Relaxed point defects in Zn4V2O9 (P21)

Each is one defect in a periodic cell, named by the atoms that it adds and removes. Nearby atoms may have rearranged, and its site needn't be the most stable one. Unless it was free, the lattice is the bulk crystal's, which may come from another functional.

V in place of one O atom (O71V17Zn32, charge +6, atomic moments summing to 0.9 μB), loosely relaxed in r2SCAN:
120
Lattice="-4.9793 0 -9.155 9.6683 -8.135 -0.0452 -9.6683 -8.135 0.0452" pbc="T T T"
V -3.485 -6.763 -9.155
V -6.33 -10.766 -9.138
O -6.518 -4.434 -8.875
V -0.138 -6.755 -8.835
O -1.999 -3.258 -8.835
V -9.564 -6.625 -8.707
O -5.159 -14.757 -8.573
O -6.671 -12.378 -8.47
O -1.647 -10.967 -8.462
Zn -3.41 -10.211 -8.374
Zn -3.684 -2.346 -8.344
O 1.114 -10.742 -8.214
O -5.085 -6.713 -8.245
O -8.956 -10.627 -8.128
O 3.411 -9.66 -8.136
O -6.346 -9.51 -7.96
O -0.056 -5.321 -7.928
O -9.638 -5.161 -7.856
O -2.546 -14.479 -7.805
O -2.495 -6.436 -7.758
Zn -8.24 -8.863 -7.682
O -0.324 -8.075 -7.744
O -10.025 -7.908 -7.661
Zn -8.366 -12.285 -7.268
Zn -2.178 -4.582 -7.273
Zn -5.173 -13.173 -7.19
Zn -1.92 -12.652 -7.152
Zn 4.242 -8.141 -7.17
Zn -5.509 -5.042 -7.091
O -3.756 -11.93 -7.016
Zn -5.217 -8.225 -6.96
O -4.016 -3.849 -6.946
O -3.685 -0.961 -6.94
Zn 1.038 -9.166 -6.777
O -3.527 -9.109 -6.763
Zn 1.076 -12.17 -6.631
Zn -11.766 -7.969 -6.597
Zn -1.953 -7.957 -6.472
O 2.445 -7.869 -6.271
O -7.216 -5.32 -6.104
O -4.966 -14.714 -5.874
O -0.983 -3.9 -5.915
O -7.053 -12.98 -5.836
O -7.611 -8.351 -5.825
O -0.714 -12.025 -5.629
Zn -3.899 -10.646 -5.577
O 1.86 -10.609 -5.599
O -10.56 -9.316 -5.596
Zn -4.027 -2.399 -5.638
O -0.712 -9.202 -5.516
O -5.254 -6.902 -5.499
O -8.418 -10.729 -5.265
V 2.248 -6.557 -5.154
O -2.328 -14.855 -5.006
V -7.229 -6.697 -4.98
O -5.709 -10.577 -4.915
O -2.416 -6.694 -4.9
V -9.135 -8.829 -4.831
O 0.624 -6.523 -4.841
V -7.031 -11.537 -4.682
V -1.017 -10.618 -4.636
V -3.965 -14.73 -4.456
V -0.953 -3.023 -4.508
O -9.159 -7.114 -4.426
O 4.364 -10.604 -4.223
V -4.02 -6.662 -4.249
O -2.6 -2.646 -4.243
O -2.672 -10.674 -4.093
V 2.647 -10.584 -4.071
O 3.081 -6.581 -3.674
Zn -0.895 -6.236 -3.7
O -4.17 -13.239 -3.637
Zn -1.065 -14.55 -3.514
O -4.286 -5.166 -3.51
O -9.432 -9.725 -3.357
O 5.464 -7.917 -3.395
O -6.754 -6.754 -3.314
O -0.613 -4.276 -3.317
O 2.227 -12.009 -3.194
O -0.075 -10.478 -3.207
O 2.223 -9.15 -3.17
O -4.155 -7.909 -3.065
O 2.486 -3.825 -3.055
Zn -3.809 -3.323 -2.882
Zn -2.955 -11.946 -2.571
Zn 3.667 -8.116 -2.39
Zn 3.858 -5.156 -2.357
O -1.286 -13.008 -2.313
Zn 0.479 -12.12 -2.166
Zn 0.456 -8.803 -2.232
O -1.034 -7.454 -2.164
Zn -6.202 -5.091 -2.194
O -1.296 -15.788 -1.996
Zn -6.103 -8.078 -2.044
Zn 0.816 -3.869 -1.996
Zn -2.746 -8.456 -1.886
Zn 6.615 -8.476 -1.855
Zn -9.582 -8.881 -1.575
O -2.519 -2.284 -1.494
O -4.911 -3.805 -1.359
O -4.523 -12.144 -1.322
O -2.334 -10.287 -1.31
O -5.294 -9.525 -1.168
O 1.571 -13.404 -1.083
O 4.72 -9.228 -1.112
O 1.082 -5.581 -1.144
O 3.606 -6.616 -0.994
O -7.915 -8.116 -0.863
O -5.623 -6.515 -0.901
O 0.135 -2.541 -0.769
Zn -1.593 -14.176 -0.731
O 0.264 -10.82 -0.564
O 1.484 -8.392 -0.556
Zn -1.338 -6.257 -0.573
O 6.361 -6.933 -0.433
V -5.144 -10.917 -0.268
V 4.738 -10.689 -0.215
V 1.487 -14.743 -0.063
O -3.01 -7.268 -0.114
V -1.649 -2.727 -0.066

V in place of one Zn atom (O72V17Zn31, charge +3), loosely relaxed in r2SCAN:
120
Lattice="-4.9793 0 -9.155 9.6683 -8.135 -0.0452 -9.6683 -8.135 0.0452" pbc="T T T"
V 0.133 -6.688 -8.983
V -3.442 -6.638 -9.048
V -9.668 -6.731 -8.865
O -1.814 -2.986 -8.745
O -6.456 -12.374 -8.572
O -1.951 -11.225 -8.629
Zn -3.347 -9.92 -8.562
O -6.585 -4.263 -8.632
O -5.238 -14.848 -8.441
O -5.11 -6.614 -8.383
Zn -3.482 -2.024 -8.422
O 0.798 -10.752 -8.175
O 0.211 -5.22 -8.175
O -8.781 -10.632 -8.114
O -6.27 -9.556 -8.02
O 3.221 -9.6 -7.999
O -9.654 -5.268 -8.004
O -2.629 -14.455 -7.772
O -10.072 -7.967 -7.726
O -0.03 -7.898 -7.733
O -2.404 -6.289 -7.69
Zn -1.955 -12.718 -7.299
Zn -2.103 -4.376 -7.268
Zn -5.513 -13.298 -7.056
Zn 1.32 -9.202 -7.064
Zn 4.257 -8.196 -7.016
Zn -5.536 -8.095 -6.995
Zn -5.367 -4.974 -7.039
O -3.927 -3.722 -7.019
Zn 1.063 -12.242 -6.832
Zn -8.737 -9.107 -6.771
Zn 1.053 -4.035 -6.846
O -3.655 -0.926 -6.812
O -3.855 -9.419 -6.668
O -3.97 -12.109 -6.538
Zn -11.706 -7.941 -6.53
Zn -1.219 -7.319 -6.296
O -7.334 -7.899 -6.109
O 2.454 -5.159 -6.052
O 2.478 -7.99 -6.041
O -7.079 -5.037 -6.023
O -0.827 -12.091 -5.851
O -0.786 -3.903 -5.877
O -4.867 -6.677 -5.801
O 4.746 -6.64 -5.81
O -1.055 -9.176 -5.66
Zn -4.041 -2.44 -5.564
V -4.007 -10.723 -5.543
O -8.031 -10.635 -5.537
O 1.248 -10.575 -5.488
O -10.484 -9.239 -5.539
V 2.102 -6.586 -5.1
V -7.463 -6.481 -5.08
O -2.31 -14.893 -4.952
V -0.827 -10.633 -4.897
O -2.278 -6.576 -4.855
O 0.399 -6.614 -4.888
V -1.021 -2.572 -4.76
O 3.952 -10.456 -4.691
O -9.072 -6.328 -4.698
O -5.46 -10.572 -4.605
V -3.934 -14.786 -4.377
O -2.699 -10.85 -4.394
V -3.932 -6.607 -4.367
O -2.655 -2.664 -4.188
V -7.183 -10.611 -4.071
V 2.396 -10.55 -4.117
Zn -0.911 -14.583 -3.612
O -4.152 -13.308 -3.551
O -6.554 -6.586 -3.612
O 2.923 -6.56 -3.593
O -4.198 -5.121 -3.571
Zn -0.89 -6.427 -3.452
O 0.025 -2.55 -3.384
O -0.216 -10.566 -3.304
O -4.1 -7.968 -3.283
O 5.469 -8.01 -3.337
O 2.252 -11.961 -3.104
O -7.432 -9.191 -3.136
O 2.123 -9.174 -3.082
O 2.324 -3.861 -3.114
Zn -2.926 -12 -2.58
Zn -2.977 -3.877 -2.563
O -1.286 -13.081 -2.364
Zn -5.974 -8.092 -2.357
Zn 3.64 -8.123 -2.389
Zn -5.996 -5.061 -2.396
Zn 3.736 -5.089 -2.401
O -1.286 -4.922 -2.266
O -0.987 -15.95 -2.224
Zn 0.467 -12.158 -2.154
Zn -9.202 -9.057 -2.075
Zn 0.403 -9.005 -2.054
Zn 6.874 -8.553 -2.068
Zn 0.494 -4.041 -2.095
O -1.031 -7.749 -2.043
Zn -2.858 -8.521 -1.837
O -4.644 -11.974 -1.456
O -2.376 -10.399 -1.398
O -4.713 -3.883 -1.416
O -2.452 -2.246 -1.385
O 1.291 -13.69 -1.191
O -5.014 -9.285 -1.101
O 1.424 -5.433 -1.059
O 4.436 -9.361 -1.045
O -5.841 -6.577 -1.013
O 3.847 -6.602 -1.047
Zn -1.387 -14.29 -0.828
O 0.297 -10.683 -0.702
Zn -1.444 -6.106 -0.676
O 0.208 -2.536 -0.699
O 6.579 -7.066 -0.644
O -8.05 -8.353 -0.522
O 1.644 -8.273 -0.473
O -3.127 -7.077 -0.371
V -4.969 -10.755 -0.271
V 4.568 -10.837 -0.275
V 1.398 -14.875 -0.007
V -1.363 -10.767 -0.022
V -1.443 -2.649 -0.032

V in place of one Zn atom (O72V17Zn31, charge +2, atomic moments summing to 0.9 μB), loosely relaxed in r2SCAN:
120
Lattice="-4.9793 0 -9.155 9.6683 -8.135 -0.0452 -9.6683 -8.135 0.0452" pbc="T T T"
V -3.575 -14.865 -9.148
V -3.446 -6.658 -9.039
V 0.14 -6.703 -8.977
V -9.671 -6.718 -8.868
O -1.831 -2.999 -8.765
O -6.49 -12.366 -8.566
O -1.94 -11.212 -8.641
O -6.566 -4.269 -8.649
Zn -3.36 -9.929 -8.53
O -5.231 -14.826 -8.426
O -5.113 -6.631 -8.377
Zn -3.483 -2.019 -8.429
O 0.811 -10.759 -8.176
O 0.231 -5.24 -8.166
O -8.811 -10.642 -8.13
O -6.365 -9.521 -8.06
O 3.235 -9.604 -8.008
O -9.664 -5.259 -8.01
O -2.605 -14.459 -7.769
O -10.045 -7.963 -7.725
O -0.025 -7.913 -7.725
O -2.393 -6.299 -7.69
Zn -2.03 -12.678 -7.259
Zn -2.112 -4.383 -7.281
Zn -5.49 -13.249 -7.039
Zn 1.324 -9.218 -7.048
Zn 4.261 -8.184 -7.028
Zn -5.52 -8.123 -6.982
Zn -5.378 -4.975 -7.048
O -3.934 -3.721 -7.027
Zn 1.022 -12.237 -6.802
Zn -8.708 -9.111 -6.778
Zn 1.068 -4.029 -6.848
O -3.652 -0.923 -6.814
O -3.928 -9.368 -6.726
O -3.945 -12.104 -6.593
Zn -11.691 -7.938 -6.53
Zn -1.212 -7.337 -6.284
O 2.487 -7.988 -6.052
O -7.318 -7.879 -6.11
O 2.466 -5.159 -6.043
O -7.091 -5.023 -6.032
O -0.792 -3.914 -5.894
O -0.83 -12.082 -5.841
O -4.863 -6.643 -5.804
O 4.748 -6.646 -5.801
O -1.086 -9.199 -5.652
O -8.042 -10.623 -5.566
O -10.49 -9.243 -5.554
Zn -4.042 -2.437 -5.571
V -4.019 -10.693 -5.538
O 1.271 -10.565 -5.49
V 2.111 -6.59 -5.104
V -7.46 -6.468 -5.084
O -2.298 -14.899 -4.944
O -2.272 -6.572 -4.852
O 0.404 -6.622 -4.896
V -0.915 -10.646 -4.849
V -1.02 -2.579 -4.778
O 3.958 -10.462 -4.688
O -9.071 -6.329 -4.691
O -5.501 -10.582 -4.59
V -3.927 -14.801 -4.375
V -3.93 -6.6 -4.373
O -2.697 -10.878 -4.319
O -2.654 -2.671 -4.199
V -7.197 -10.62 -4.076
V 2.396 -10.551 -4.119
Zn -0.903 -14.585 -3.597
O -6.541 -6.565 -3.625
O 2.924 -6.574 -3.596
O -4.185 -5.119 -3.561
O -4.153 -13.339 -3.533
Zn -0.878 -6.43 -3.454
O 0.019 -2.558 -3.405
O -0.191 -10.567 -3.3
O -4.107 -7.97 -3.302
O 5.478 -8.032 -3.341
O 2.253 -11.963 -3.103
O -7.443 -9.178 -3.107
O 2.133 -9.173 -3.082
O 2.318 -3.871 -3.075
Zn -2.928 -12.008 -2.586
Zn -2.96 -3.876 -2.567
O -1.28 -13.084 -2.351
Zn -5.985 -8.101 -2.37
Zn 3.649 -8.126 -2.388
Zn -5.99 -5.056 -2.393
Zn 3.728 -5.084 -2.403
O -1.268 -4.924 -2.27
O -0.982 -15.952 -2.211
Zn 0.473 -12.152 -2.144
Zn -9.179 -9.042 -2.101
Zn 6.879 -8.557 -2.061
O -1.033 -7.757 -2.05
Zn 0.518 -4.045 -2.106
Zn 0.409 -9.013 -2.049
Zn -2.872 -8.52 -1.845
O -4.634 -11.984 -1.45
O -2.381 -10.397 -1.412
O -4.705 -3.878 -1.419
O -2.444 -2.252 -1.391
O 1.298 -13.683 -1.183
O -5.003 -9.279 -1.11
O 4.467 -9.353 -1.045
O -5.844 -6.581 -1.021
O 3.862 -6.603 -1.049
O 1.414 -5.457 -1.047
Zn -1.386 -14.273 -0.805
O 0.287 -10.678 -0.685
Zn -1.433 -6.114 -0.681
O 0.215 -2.538 -0.713
O 6.591 -7.077 -0.637
O -8.059 -8.347 -0.495
O 1.654 -8.283 -0.482
O -3.133 -7.054 -0.394
V -4.982 -10.756 -0.286
V 4.578 -10.834 -0.274
V -1.386 -10.759 -0.028
V -1.429 -2.654 -0.041
